Relaxed structures from a DFT study of one He atom on free-standing pristine monolayer 1T-PtSe2

They can include metastable forms, forms that only their symmetry keeps from distorting, and reference structures, such as a clean host or a free molecule. Many lattices were held, and may come from another functional. Learned potentials proposed many of the starting structures, and made any amorphous part.

A sheet (1 He, 16 Pt and 32 Se atoms), relaxed in r2SCAN+rVV10:
49
Lattice="14.7537 0 0 -7.3768 12.7771 0 0 0 17" pbc="T T F"
Se 0.921 2.662 5.511
Se 4.61 2.663 5.51
Se 8.299 2.663 5.51
Se 11.988 2.664 5.512
Se -0.923 5.858 5.51
Se 2.765 5.857 5.508
Se 6.455 5.858 5.51
Se 10.143 5.857 5.511
Se -2.767 9.052 5.509
Se 0.921 9.052 5.508
Se 4.611 9.052 5.508
Se 8.299 9.053 5.51
Se -4.612 12.247 5.51
Se -0.923 12.247 5.509
Se 2.766 12.247 5.509
Se 6.455 12.247 5.511
Pt -0.922 1.598 6.841
Pt 2.766 1.599 6.838
Pt 6.454 1.598 6.838
Pt 10.143 1.599 6.838
Pt -2.767 4.794 6.839
Pt 0.921 4.793 6.837
Pt 4.61 4.793 6.837
Pt 8.298 4.793 6.838
Pt -4.611 7.987 6.838
Pt -0.922 7.988 6.837
Pt 2.766 7.987 6.835
Pt 6.455 7.988 6.837
Pt -6.455 11.182 6.839
Pt -2.767 11.181 6.837
Pt 0.921 11.182 6.836
Pt 4.61 11.181 6.837
Se 0.923 0.534 8.168
Se 4.61 0.533 8.165
Se 8.299 0.533 8.165
Se 11.986 0.533 8.167
Se -0.922 3.729 8.167
Se 2.766 3.729 8.165
Se 6.454 3.728 8.165
Se 10.142 3.728 8.166
Se -2.766 6.924 8.166
Se 0.922 6.923 8.164
Se 4.61 6.923 8.163
Se 8.299 6.923 8.165
Se -4.611 10.117 8.166
Se -0.923 10.117 8.164
Se 2.765 10.116 8.163
Se 6.454 10.117 8.166
He 6.488 12.432 11.492

A sheet (1 He, 16 Pt and 32 Se atoms), relaxed in r2SCAN+rVV10:
49
Lattice="14.7537 0 0 -7.3768 12.7771 0 0 0 17" pbc="T T F"
Se 0.926 2.664 5.522
Se 4.614 2.664 5.52
Se 8.304 2.663 5.52
Se 11.992 2.664 5.523
Se -0.919 5.859 5.521
Se 2.77 5.858 5.52
Se 6.458 5.859 5.52
Se 10.147 5.859 5.521
Se -2.762 9.052 5.52
Se 0.926 9.053 5.52
Se 4.615 9.053 5.521
Se 8.303 9.053 5.521
Se -4.607 12.248 5.521
Se -0.918 12.247 5.52
Se 2.77 12.248 5.521
Se 6.459 12.248 5.523
Pt 2.771 1.6 6.849
Pt 6.459 1.599 6.848
Pt 10.147 1.599 6.849
Pt -2.763 4.795 6.849
Pt 0.926 4.794 6.849
Pt 4.614 4.794 6.848
Pt 8.302 4.794 6.847
Pt -4.606 7.988 6.849
Pt -0.918 7.988 6.848
Pt 2.77 7.988 6.848
Pt 6.459 7.988 6.848
Pt -6.451 11.183 6.85
Pt -2.763 11.182 6.847
Pt 0.926 11.182 6.848
Pt 4.614 11.182 6.849
Pt -0.918 1.599 6.852
Se 0.927 0.535 8.178
Se 4.615 0.534 8.176
Se 8.302 0.534 8.176
Se 11.991 0.534 8.178
Se -0.918 3.73 8.178
Se 2.77 3.73 8.177
Se 6.458 3.729 8.176
Se 10.146 3.729 8.176
Se -2.762 6.924 8.177
Se 0.926 6.923 8.176
Se 4.614 6.923 8.176
Se 8.303 6.923 8.176
Se -4.606 10.118 8.177
Se -0.919 10.118 8.176
Se 2.77 10.117 8.176
Se 6.458 10.117 8.176
He -0.653 1.745 11.48

A sheet (1 He, 16 Pt and 32 Se atoms), relaxed in r2SCAN+rVV10:
49
Lattice="14.7537 0 0 -7.3768 12.7771 0 0 0 17" pbc="T T F"
He 0.879 0.59 5.552
Se 0.923 2.661 8.79
Se 4.612 2.663 8.792
Se 8.3 2.662 8.792
Se 11.988 2.662 8.791
Se -0.921 5.858 8.791
Se 2.767 5.857 8.792
Se 6.455 5.858 8.792
Se 10.143 5.857 8.79
Se -2.765 9.051 8.791
Se 0.923 9.052 8.791
Se 4.612 9.051 8.792
Se 8.299 9.052 8.791
Se -4.611 12.247 8.79
Se -0.921 12.246 8.792
Se 2.767 12.246 8.792
Se 6.456 12.246 8.791
Pt -0.921 1.598 10.119
Pt 2.768 1.598 10.119
Pt 6.456 1.598 10.12
Pt 10.144 1.598 10.12
Pt -2.766 4.793 10.118
Pt 0.922 4.792 10.119
Pt 4.611 4.793 10.12
Pt 8.299 4.792 10.119
Pt -4.61 7.986 10.118
Pt -0.921 7.987 10.119
Pt 2.767 7.986 10.12
Pt 6.456 7.987 10.12
Pt -6.454 11.181 10.119
Pt -2.766 11.181 10.119
Pt 0.923 11.181 10.12
Pt 4.611 11.181 10.12
Se 0.923 0.534 11.448
Se 4.611 0.533 11.447
Se 8.3 0.533 11.448
Se 11.989 0.533 11.448
Se -0.922 3.728 11.446
Se 2.767 3.728 11.447
Se 6.456 3.728 11.447
Se 10.144 3.729 11.447
Se -2.765 6.922 11.446
Se 0.923 6.922 11.447
Se 4.611 6.922 11.448
Se 8.301 6.921 11.447
Se -4.61 10.116 11.446
Se -0.922 10.116 11.447
Se 2.767 10.116 11.448
Se 6.456 10.117 11.448
